Relaxed structures: R-3m PdCoO2(01-12) on F-43m AlP(110)

6 cells of PdCoO2(01-12) on 5 of AlP(110), with [2-1-10] along [001]; the film is strained by +5.0% and −3.0% in the plane and −0.7% along its normal. The learned potential PET-MAD placed the film on the substrate, for up to three pairs of terminations. DFT then relaxed up to 6 Å on each side of the interface, with the rest of the substrate held and the rest of the film rigid, and the same atoms of each slab alone.

The interface (50 Al, 30 Co, 60 O, 50 P and 30 Pd atoms), relaxed in r2SCAN+rVV10:
220
Lattice="0 5.4636 0 -19.3167 0 0 0 0 43.2" pbc="T T F"
P -15.458 1.223 6.886
P -11.595 1.223 6.886
P -7.732 1.223 6.886
P -3.868 1.223 6.886
P -0.005 1.223 6.886
Al -17.389 2.326 7.494
Al -13.526 2.326 7.494
Al -9.663 2.326 7.494
Al -5.799 2.326 7.494
Al -1.936 2.326 7.494
Al -15.454 0.003 8.909
Al -11.591 0.003 8.909
Al -7.728 0.003 8.909
Al -3.864 0.003 8.909
Al -0.001 0.003 8.909
P -17.387 4.099 9.003
P -13.524 4.099 9.003
P -9.66 4.099 9.003
P -5.797 4.099 9.003
P -1.934 4.099 9.003
P -15.453 1.342 10.902
P -11.59 1.342 10.902
P -7.727 1.342 10.902
P -3.863 1.342 10.902
P 0 1.342 10.902
Al -17.384 2.717 10.941
Al -13.52 2.717 10.941
Al -9.657 2.717 10.941
Al -5.794 2.717 10.941
Al -1.93 2.717 10.941
Al -15.453 0 12.848
Al -11.59 0 12.848
Al -7.727 0 12.848
Al -3.863 0 12.848
Al 0 0 12.848
P -17.385 4.098 12.848
P -13.522 4.098 12.848
P -9.658 4.098 12.848
P -5.795 4.098 12.848
P -1.932 4.098 12.848
P -15.453 1.366 14.78
P -11.59 1.366 14.78
P -7.727 1.366 14.78
P -3.863 1.366 14.78
P 0 1.366 14.78
Al -17.385 2.732 14.78
Al -13.522 2.732 14.78
Al -9.658 2.732 14.78
Al -5.795 2.732 14.78
Al -1.932 2.732 14.78
Al -15.453 0 16.712
Al -11.59 0 16.712
Al -7.727 0 16.712
Al -3.863 0 16.712
Al 0 0 16.712
P -17.385 4.098 16.712
P -13.522 4.098 16.712
P -9.658 4.098 16.712
P -5.795 4.098 16.712
P -1.932 4.098 16.712
P -15.453 1.366 18.643
P -11.59 1.366 18.643
P -7.727 1.366 18.643
P -3.863 1.366 18.643
P 0 1.366 18.643
Al -17.385 2.732 18.643
Al -13.522 2.732 18.643
Al -9.658 2.732 18.643
Al -5.795 2.732 18.643
Al -1.932 2.732 18.643
P -9.673 4.142 20.522
Al -7.688 5.412 20.515
Al -15.417 0.021 20.632
Al -11.628 0.007 20.579
Al -3.861 0.041 20.584
P -17.365 4.111 20.571
P -13.517 4.061 20.642
P -5.752 4.098 20.559
P -1.945 4.132 20.552
Al -0.001 5.451 20.577
P -7.65 1.409 22.331
Al -9.597 2.64 22.316
Al -17.425 2.64 22.433
P -11.544 1.364 22.526
P -3.842 1.43 22.509
P -0.08 1.388 22.482
Al -5.764 2.779 22.514
Al -1.94 2.778 22.472
P -15.41 1.421 22.593
Al -13.454 2.791 22.696
P -17.599 4.195 24.11
Al -7.729 0.096 24.221
P -9.313 3.928 24.191
P -5.844 4.26 24.326
Al -11.21 5.303 24.29
Al -3.865 5.434 24.337
Al -0.144 0.031 24.398
P -1.968 4.077 24.435
Al -15.69 0.016 24.472
P -13.411 4.28 24.578
O -16.746 0.385 26.042
O -10.704 0.355 25.962
O -4.116 0.353 26.091
O -10.731 3.014 26.1
O -19.268 0.377 26.19
O -4.107 2.987 26.158
O -16.767 2.991 26.301
Pd -8.739 3.08 26.445
Co -17.942 4.373 26.374
Pd -2.075 0.346 26.52
Pd -8.579 0.372 26.505
Co -5.318 4.361 26.524
Co -17.969 1.706 26.6
Co -5.289 1.699 26.642
Pd -2.11 3.025 26.55
Co -11.871 4.385 26.591
Pd -14.862 0.361 26.74
Co -11.755 1.695 26.695
Pd -14.875 3.056 26.735
O -19.285 3.062 26.949
O -6.548 0.313 27.019
O -6.562 3.043 27.038
O -12.944 0.331 27.174
O -12.943 3.029 27.209
O -17.74 1.688 28.431
O -4.881 1.69 28.426
O -11.278 4.436 28.446
O -4.875 4.435 28.425
O -17.746 4.487 28.395
O -11.287 1.688 28.486
Co -18.932 0.348 28.93
Co -6.097 0.327 28.895
Pd -9.281 1.711 28.9
Pd -2.841 1.71 28.873
Co -18.943 3.096 28.858
Co -6.098 3.071 28.9
Pd -9.299 4.44 28.918
Pd -2.88 4.442 28.923
Co -12.5 0.328 28.969
Pd -15.739 1.709 28.963
Co -12.497 3.07 28.984
Pd -15.763 4.446 28.965
O -13.731 1.703 29.435
O -7.307 1.704 29.396
O -0.853 1.723 29.372
O -13.736 4.434 29.428
O -7.308 4.434 29.399
O -0.858 4.448 29.376
O -18.525 0.345 30.745
O -5.646 0.342 30.746
O -18.525 3.078 30.731
O -5.645 3.074 30.749
O -12.077 0.34 30.793
O -12.074 3.076 30.802
Pd -16.526 0.341 31.246
Pd -10.087 0.341 31.246
Pd -3.648 0.341 31.246
Co -13.306 1.71 31.247
Co -6.867 1.71 31.247
Co -0.428 1.71 31.247
Pd -16.526 3.072 31.246
Pd -10.087 3.072 31.246
Pd -3.648 3.072 31.246
Co -13.306 4.441 31.247
Co -6.867 4.441 31.247
Co -0.428 4.441 31.247
O -14.523 0.343 31.745
O -8.084 0.343 31.745
O -1.645 0.343 31.745
O -14.523 3.074 31.745
O -8.084 3.074 31.745
O -1.645 3.074 31.745
O -19.311 1.708 33.089
O -12.872 1.708 33.089
O -6.433 1.708 33.089
O -19.311 4.439 33.089
O -12.872 4.439 33.089
O -6.433 4.439 33.089
Pd -17.321 1.709 33.545
Pd -10.883 1.709 33.545
Pd -4.444 1.709 33.545
Pd -17.321 4.441 33.545
Pd -10.883 4.441 33.545
Pd -4.444 4.441 33.545
Co -14.091 0.341 33.589
Co -7.652 0.341 33.589
Co -1.213 0.341 33.589
Co -14.091 3.073 33.589
Co -7.652 3.073 33.589
Co -1.213 3.073 33.589
O -15.317 1.707 34.042
O -8.878 1.707 34.042
O -2.439 1.707 34.042
O -15.317 4.439 34.042
O -8.878 4.439 34.042
O -2.439 4.439 34.042
O -13.711 0.338 35.48
O -7.273 0.338 35.48
O -0.834 0.338 35.48
O -13.711 3.07 35.48
O -7.273 3.07 35.48
O -0.834 3.07 35.48
Pd -18.082 0.343 35.836
Pd -11.643 0.343 35.836
Pd -5.204 0.343 35.836
Co -15.024 1.705 35.848
Co -8.585 1.705 35.848
Co -2.146 1.705 35.848
Pd -18.082 3.075 35.836
Pd -11.643 3.075 35.836
Pd -5.204 3.075 35.836
Co -15.024 4.436 35.848
Co -8.585 4.436 35.848
Co -2.146 4.436 35.848
O -16.138 0.338 36.336
O -9.699 0.338 36.336
O -3.26 0.338 36.336
O -16.138 3.069 36.336
O -9.699 3.069 36.336
O -3.26 3.069 36.336

The strained slab of R-3m PdCoO2(01-12) alone (30 Co, 60 O and 30 Pd atoms), relaxed in r2SCAN+rVV10:
120
Lattice="0 5.4636 0 -19.3167 0 0 0 0 24" pbc="T T F"
O -16.913 0.365 6.923
O -10.474 0.366 6.923
O -4.035 0.366 6.923
O -16.913 3.098 6.923
O -10.474 3.097 6.923
O -4.035 3.098 6.923
Pd -14.97 0.366 7.412
Pd -8.531 0.366 7.412
Pd -2.092 0.366 7.412
Co -18.03 1.732 7.408
Co -11.592 1.732 7.408
Co -5.153 1.732 7.408
Pd -14.97 3.098 7.412
Pd -8.531 3.098 7.412
Pd -2.092 3.098 7.412
Co -18.031 4.464 7.408
Co -11.591 4.464 7.408
Co -5.153 4.463 7.408
O -12.902 0.365 7.796
O -6.463 0.366 7.796
O -0.024 0.366 7.796
O -12.902 3.098 7.796
O -6.463 3.097 7.796
O -0.024 3.097 7.796
O -17.725 1.731 9.218
O -11.286 1.731 9.218
O -4.847 1.731 9.218
O -17.725 4.463 9.218
O -11.286 4.463 9.218
O -4.847 4.463 9.218
Co -18.956 0.365 9.662
Co -12.517 0.365 9.662
Co -6.078 0.365 9.662
Pd -15.726 1.731 9.691
Pd -9.287 1.731 9.691
Pd -2.848 1.731 9.691
Co -18.956 3.097 9.662
Co -12.517 3.097 9.662
Co -6.078 3.097 9.662
Pd -15.726 4.463 9.691
Pd -9.287 4.463 9.691
Pd -2.848 4.463 9.691
O -13.74 1.731 10.153
O -7.301 1.731 10.153
O -0.862 1.731 10.153
O -13.74 4.463 10.153
O -7.301 4.463 10.153
O -0.862 4.463 10.153
O -18.533 0.365 11.515
O -12.094 0.365 11.515
O -5.655 0.365 11.515
O -18.533 3.096 11.515
O -12.094 3.097 11.515
O -5.655 3.096 11.515
Pd -16.535 0.362 11.998
Pd -10.096 0.362 11.998
Pd -3.657 0.362 11.998
Co -13.315 1.731 12
Co -6.876 1.731 12
Co -0.437 1.731 12
Pd -16.535 3.094 11.998
Pd -10.096 3.094 11.998
Pd -3.657 3.094 11.998
Co -13.315 4.463 12
Co -6.876 4.463 12
Co -0.437 4.463 12
O -14.532 0.364 12.498
O -8.093 0.364 12.498
O -1.654 0.364 12.498
O -14.532 3.096 12.498
O -8.093 3.096 12.498
O -1.654 3.096 12.498
O -12.881 1.729 13.841
O -6.442 1.729 13.841
O -0.003 1.729 13.841
O -12.881 4.461 13.841
O -6.442 4.461 13.841
O -0.003 4.461 13.841
Co -14.1 0.362 14.342
Co -7.661 0.362 14.342
Co -1.222 0.362 14.342
Pd -17.33 1.731 14.297
Pd -10.891 1.731 14.297
Pd -4.452 1.731 14.297
Co -14.1 3.094 14.342
Co -7.661 3.094 14.342
Co -1.222 3.094 14.342
Pd -17.33 4.462 14.297
Pd -10.891 4.462 14.297
Pd -4.452 4.462 14.297
O -15.325 1.728 14.794
O -8.887 1.728 14.794
O -2.448 1.728 14.794
O -15.325 4.46 14.794
O -8.887 4.46 14.794
O -2.448 4.46 14.794
O -13.72 0.36 16.233
O -7.282 0.36 16.233
O -0.843 0.36 16.233
O -13.72 3.092 16.233
O -7.282 3.092 16.233
O -0.843 3.092 16.233
Pd -18.091 0.364 16.589
Pd -11.652 0.364 16.589
Pd -5.213 0.364 16.589
Co -15.032 1.726 16.601
Co -8.594 1.726 16.601
Co -2.155 1.726 16.601
Pd -18.091 3.096 16.589
Pd -11.652 3.096 16.589
Pd -5.213 3.096 16.589
Co -15.032 4.458 16.601
Co -8.594 4.458 16.601
Co -2.155 4.458 16.601
O -16.147 0.359 17.089
O -9.708 0.359 17.089
O -3.269 0.359 17.089
O -16.147 3.091 17.089
O -9.708 3.091 17.089
O -3.269 3.091 17.089
